Relaxed surfaces of Te7Se2 (P2/c)

Miller indices refer to the conventional cell with roughly a = 16.6 Å, b = 4.5 Å, c = 9.1 Å, beta = 80.2°. A slab's termination, or an adsorbate's site, needn't be the most stable one. Unless it was free, the lattice is the bulk crystal's, which may come from another functional.

A (001) slab (8 Se and 28 Te atoms), relaxed in r2SCAN:
36
Lattice="4.4658 0 0 0 16.5654 0 0 0 29.8999" pbc="T T F"
Te 1.855 0.789 7.217
Te 1.837 11.603 7.181
Te 1.844 6.185 7.251
Te 0.071 15.403 8.148
Se 0.261 4.399 8.196
Se 0.274 9.835 8.168
Te 1.814 8.046 9.242
Te 1.838 13.466 9.187
Te 1.776 2.609 9.266
Te 2.682 10.839 11.644
Te 2.61 0.014 11.711
Te 2.648 5.428 11.694
Se 4.206 3.635 12.704
Se 4.21 9.068 12.708
Te 4.381 14.633 12.698
Te 2.65 7.277 13.72
Te 2.609 12.686 13.685
Te 2.674 1.859 13.755
Te 1.792 10.069 16.145
Te 1.815 4.651 16.18
Te 1.857 15.808 16.215
Se 0.256 2.861 17.192
Se 0.26 8.293 17.196
Te 0.085 13.86 17.202
Te 1.818 6.5 18.206
Te 1.855 11.914 18.189
Te 1.783 1.089 18.256
Te 2.689 9.319 20.634
Te 2.652 3.882 20.658
Te 2.628 15.027 20.713
Se 4.192 2.093 21.732
Se 4.205 7.53 21.704
Te 4.394 13.091 21.752
Te 2.622 5.743 22.649
Te 2.629 0.326 22.719
Te 2.611 11.14 22.683

A (010) slab (12 Se and 42 Te atoms), relaxed in r2SCAN:
54
Lattice="9.1307 0 0 2.8044 16.3263 0 0 0 27.447" pbc="T T F"
Te 6.848 0 7.307
Se 7.816 5.499 7.302
Se 8.685 10.827 7.302
Te 6.402 3.965 8.768
Te 9.1 7.077 8.85
Te 7.401 9.249 8.85
Te 10.098 12.361 8.768
Te 8.112 1.79 8.976
Te 8.388 14.536 8.976
Te 3.482 1.777 9.332
Te 3.887 14.55 9.332
Te 1.88 3.979 9.623
Te 4.489 7.058 9.634
Te 2.881 9.268 9.634
Te 5.49 12.348 9.623
Te 2.283 0 11.115
Se 3.214 5.478 11.228
Se 4.156 10.848 11.228
Te 6.848 0 11.783
Se 7.784 5.487 11.761
Se 8.716 10.84 11.761
Te 6.417 3.947 13.291
Te 9.09 7.078 13.312
Te 7.41 9.249 13.312
Te 10.083 12.38 13.291
Te 8.114 1.785 13.512
Te 8.386 14.541 13.512
Te 3.549 1.785 13.935
Te 3.821 14.541 13.935
Te 4.525 7.078 14.135
Te 2.845 9.249 14.135
Te 1.852 3.947 14.156
Te 5.518 12.38 14.156
Te 2.283 0 15.664
Se 3.219 5.487 15.686
Se 4.151 10.84 15.686
Se 7.779 5.478 16.219
Se 8.721 10.848 16.219
Te 6.848 0 16.332
Te 6.445 3.979 17.824
Te 9.054 7.058 17.813
Te 7.447 9.268 17.813
Te 10.055 12.348 17.824
Te 8.048 1.777 18.115
Te 8.453 14.55 18.115
Te 3.547 1.79 18.471
Te 3.823 14.536 18.471
Te 4.534 7.077 18.597
Te 2.835 9.249 18.597
Te 1.837 3.965 18.679
Te 5.533 12.361 18.679
Te 2.283 0 20.14
Se 3.25 5.499 20.145
Se 4.12 10.827 20.145

A (011) slab (12 Se and 42 Te atoms), relaxed in r2SCAN:
54
Lattice="10.1643 0 0 2.5192 16.3727 0 0 0 24.4915" pbc="T T F"
Te 2.611 14.809 6.938
Te 0.71 4.22 7.06
Te 1.61 9.549 7.149
Se 6.971 5.785 7.521
Se 7.744 11.134 7.496
Te 6.149 0.252 7.574
Te 2.239 2.065 7.727
Te 3.015 7.399 8.035
Te 3.928 12.715 8.087
Te 5.023 4.308 8.272
Te 5.874 9.625 8.392
Te 6.71 14.945 8.572
Te 0.346 0.373 8.895
Se 1.133 5.871 8.954
Se 1.999 11.268 9.002
Te 7.375 7.519 9.348
Te 8.296 12.804 9.333
Te 6.424 2.228 9.463
Te 10.622 15.077 10.976
Te 8.72 4.502 11.12
Te 9.63 9.817 11.147
Te 4.069 0.553 11.543
Se 4.922 6.042 11.48
Se 5.758 11.401 11.503
Te 10.312 2.38 11.852
Te 11.11 7.697 12.062
Te 12.002 13.01 12.165
Te 2.997 4.571 12.327
Te 3.889 9.884 12.429
Te 4.687 15.201 12.64
Te 8.412 0.655 12.948
Se 9.242 6.18 12.989
Se 10.078 11.538 13.011
Te 5.369 7.763 13.345
Te 6.28 13.078 13.372
Te 4.378 2.503 13.515
Te 8.576 15.352 15.029
Te 7.625 10.061 15.143
Te 6.703 4.776 15.159
Se 2.836 6.313 15.49
Se 3.702 11.71 15.538
Te 1.97 0.835 15.596
Te 8.29 2.635 15.92
Te 9.125 7.955 16.1
Te 9.976 13.273 16.22
Te 0.907 4.866 16.404
Te 1.82 10.182 16.457
Te 2.597 15.515 16.765
Te 6.331 0.956 16.917
Se 7.256 6.447 16.996
Se 8.028 11.795 16.971
Te 3.226 8.031 17.343
Te 4.125 13.36 17.432
Te 2.224 2.771 17.553

A (100) slab (8 Se and 28 Te atoms), relaxed in r2SCAN with the first 16 atoms held:
36
Lattice="8.9316 0 0 0 9.1307 0 0 0 30.5863" pbc="T T F"
Te 0.105 0.522 12.62
Te 4.571 0.522 12.62
Te 4.361 5.087 12.62
Te 8.826 5.087 12.62
Te 1.88 1.809 14.381
Te 6.346 1.809 14.381
Te 2.586 6.374 14.381
Te 7.052 6.374 14.381
Te 1.783 0.11 16.547
Te 6.249 0.11 16.547
Te 2.683 4.675 16.547
Te 7.148 4.675 16.547
Se 0.253 1.46 18.11
Se 4.719 1.46 18.11
Se 4.213 6.025 18.11
Se 8.678 6.025 18.11
Se 4.988 4.481 7.575
Se 8.409 9.047 7.575
Te 6.256 0.645 8.684
Te 1.478 1.056 8.664
Te 7.141 5.21 8.684
Te 2.987 5.621 8.664
Te 2.636 3.902 10.769
Te 1.83 8.467 10.769
Te 7.255 3.543 10.908
Te 6.142 8.108 10.908
Te 1.573 3.004 19.685
Te 2.893 7.569 19.685
Te 6.228 2.672 19.803
Te 7.17 7.237 19.803
Te 1.778 1.213 21.817
Te 2.688 5.778 21.817
Te 5.966 0.962 21.905
Te 7.431 5.528 21.905
Se 3.883 1.943 23.01
Se 0.583 6.508 23.01
